Relaxed point defects in IrLi2I7Br12Y14O14 (P-1)

Each is one defect in a periodic cell, named by the atoms that it adds and removes. Nearby atoms may have rearranged, and its site needn't be the most stable one. Unless it was free, the lattice is the bulk crystal's, which may come from another functional.

Ca in place of one Y atom (Br24CaI14Ir2Li4O28Y27, charge -1), relaxed in r2SCAN:
100
Lattice="-6.8913 -12.1403 0.0023 -7.8069 2.6279 -11.5408 9.5041 2.6283 -11.5412" pbc="T T T"
I -5.193 -6.884 -20.424
Br -3.44 -1.667 -20.062
Br -0.063 -0.003 -20.021
Y -4.301 -4.224 -18.502
Y -2.576 -7.817 -18.441
Y -7.829 -6.053 -18.442
Y -0.874 -2.547 -18.438
Y -2.562 0.909 -18.373
Ca 0.819 2.575 -18.436
O -3.465 -6.013 -17.45
O -6.045 -5.144 -17.438
O -6.933 -7.719 -17.282
O -0.87 -6.902 -17.33
O -0.005 -4.303 -17.331
O -2.606 -3.422 -17.341
O -5.2 -2.551 -17.333
O 0.852 -1.72 -17.291
O -1.744 -0.851 -17.287
O -4.339 0.041 -17.293
O -3.489 2.645 -17.298
O 2.614 3.529 -17.277
O 1.731 0.854 -17.169
O -0.919 1.744 -17.157
Y -5.168 -6.854 -16.283
Y -1.763 -5.159 -16.247
Y -6.916 -3.461 -16.226
Y 1.732 -3.453 -16.225
Y -3.466 -1.706 -16.192
Y -0.033 -0.007 -16.151
Y 3.471 1.779 -16.196
Y -1.759 3.535 -16.197
Br -11.206 -7.701 -14.597
Br -2.512 -7.674 -14.584
Br -7.794 -5.95 -14.593
Br 0.897 -5.983 -14.615
Br -4.317 -4.33 -14.617
Br -0.943 -2.615 -14.559
Br 2.627 -0.963 -14.526
Br -6.067 -0.942 -14.535
Br -2.739 0.842 -14.527
Br 5.963 0.876 -14.546
I 0.864 2.651 -14.211
Li -6.386 -0.881 -11.763
Li 2.265 -0.891 -11.818
I -8.565 -8.51 -11.575
I 0.1 -8.502 -11.556
I -0.208 0.138 -11.594
I -8.858 0.161 -11.558
Ir 0.85 2.629 -11.555
I -4.976 -7.022 -11.512
I 3.679 -7.012 -11.515
I -6.917 -3.44 -11.53
I 1.718 -3.439 -11.537
I -5.283 1.648 -11.535
I 3.371 1.626 -11.547
Li -7.451 -5.994 -11.28
Li 1.205 -5.992 -11.267
I -6.048 -9.533 -8.879
Br -11.127 -7.739 -8.549
Br -2.497 -7.747 -8.535
Br -7.774 -5.972 -8.539
Br 0.845 -5.939 -8.545
Br -4.23 -4.317 -8.527
Br -0.893 -2.545 -8.472
Br -5.978 -0.929 -8.489
Br 2.551 -0.904 -8.47
Br -2.621 0.83 -8.486
Br 5.935 0.829 -8.499
Y -5.152 -6.85 -6.95
Y -3.407 -10.43 -6.908
Y -8.688 -8.659 -6.91
Y -1.722 -5.185 -6.89
Y 1.734 -3.43 -6.859
Y -6.94 -3.409 -6.85
Y -3.438 -1.734 -6.848
Y -0.029 -0.052 -6.823
O -4.324 -8.651 -5.893
O -6.9 -7.787 -5.885
O -7.758 -10.394 -5.773
O -1.734 -9.523 -5.785
O -0.851 -6.929 -5.787
O -3.452 -6.051 -5.79
O -6.049 -5.182 -5.791
O 0.01 -4.333 -5.75
O -5.174 -2.596 -5.756
O -4.305 0.006 -5.759
O 1.71 0.882 -5.765
O -2.582 -3.469 -5.746
O 0.859 -1.73 -5.655
O -1.716 -0.864 -5.647
Y -6.013 -9.461 -4.715
Y -2.602 -7.789 -4.696
Y -4.319 -4.332 -4.651
Y -0.889 -2.662 -4.588
Y 2.649 -0.857 -4.631
Y -2.637 0.911 -4.637
Br -5.148 -6.971 -3.067
Br -1.8 -5.211 -3.013
I 0.014 0.019 -2.669
Ir -6.883 -12.124 0.001

Ca in place of one Y atom (Br24CaI14Ir2Li4O28Y27, charge +1), loosely relaxed in r2SCAN:
100
Lattice="-6.8913 -12.1403 0.0023 -7.8069 2.6279 -11.5408 9.5041 2.6283 -11.5412" pbc="T T T"
I -5.165 -6.779 -20.49
Br -3.397 -1.664 -20.056
Br -0.059 -0.035 -19.993
Ca 0.877 2.782 -18.718
Y -2.549 -7.784 -18.468
Y -7.833 -5.997 -18.469
Y -4.303 -4.212 -18.503
Y -0.869 -2.556 -18.396
Y -2.585 0.777 -18.438
O -3.462 -6.009 -17.459
O -6.055 -5.133 -17.445
O -6.931 -7.716 -17.338
O -0.853 -6.907 -17.328
O 0.01 -4.304 -17.31
O -2.61 -3.415 -17.318
O -5.226 -2.545 -17.341
O -4.327 0.021 -17.319
O -3.257 2.56 -17.286
O 2.604 3.533 -17.334
O 0.863 -1.7 -17.205
O -1.737 -0.838 -17.197
O 1.137 1.118 -17.07
O -0.316 1.605 -17.059
Y -5.166 -6.836 -16.305
Y -1.76 -5.173 -16.242
Y 1.767 -3.513 -16.211
Y -6.941 -3.446 -16.226
Y -3.521 -1.741 -16.165
Y 3.456 1.91 -16.142
Y -1.68 3.642 -16.143
Y -0.121 -0.266 -15.805
Br -11.151 -7.73 -14.626
Br -2.541 -7.682 -14.584
Br 0.912 -6.002 -14.63
Br -7.796 -5.948 -14.594
Br -4.361 -4.359 -14.623
Br 2.571 -0.917 -14.552
Br -2.654 0.868 -14.551
Br 5.899 0.88 -14.57
Br -1.009 -2.721 -14.468
Br -6.022 -0.934 -14.549
I 0.883 2.731 -14.167
Li -6.369 -0.875 -11.76
Li 2.33 -0.874 -11.688
I -0.165 0.158 -11.707
I 0.119 -8.489 -11.596
I 3.703 -6.996 -11.6
I 1.752 -3.422 -11.592
Ir -6.023 -9.488 -11.533
I -8.55 -8.533 -11.534
I -6.965 -3.426 -11.502
I -8.838 0.193 -11.546
I -5.263 1.657 -11.545
I 3.388 1.659 -11.537
I -4.997 -7.021 -11.376
Li -7.483 -5.989 -11.376
Li 1.224 -5.976 -11.311
I -6.045 -9.619 -8.876
Br -2.485 -7.777 -8.53
Br -11.117 -7.726 -8.53
Br -7.813 -5.988 -8.524
Br 0.832 -5.904 -8.55
Br -4.308 -4.264 -8.504
Br -0.9 -2.539 -8.465
Br -6.079 -0.928 -8.473
Br 2.633 -0.947 -8.468
Br -2.663 0.793 -8.491
Br 5.988 0.758 -8.484
Y -5.14 -6.895 -6.987
Y -3.339 -10.46 -6.897
Y -8.67 -8.672 -6.91
Y -1.758 -5.16 -6.893
Y -6.994 -3.533 -6.939
Y 1.693 -3.433 -6.865
Y -3.51 -1.702 -6.839
Y -0.016 -0.073 -6.822
O -4.293 -8.675 -5.908
O -6.875 -7.815 -5.89
O -7.721 -10.418 -5.776
O -1.701 -9.521 -5.767
O -0.87 -6.908 -5.796
O -3.483 -6.041 -5.806
O -6.072 -5.2 -5.84
O -2.675 -3.435 -5.755
O 1.799 0.84 -5.78
O -0.035 -4.314 -5.747
O -5.43 -2.521 -5.75
O -1.74 -0.862 -5.664
O -4.334 0.024 -5.73
O 0.866 -1.731 -5.639
Y -5.973 -9.495 -4.724
Y -2.612 -7.764 -4.699
Y -4.388 -4.315 -4.676
Y -0.93 -2.647 -4.592
Y 2.704 -0.876 -4.645
Y -2.615 0.914 -4.626
Br -5.159 -6.947 -3.095
Br -1.82 -5.19 -3.039
I 0.034 -0.01 -2.692
Ir -6.867 -12.106 -0.053
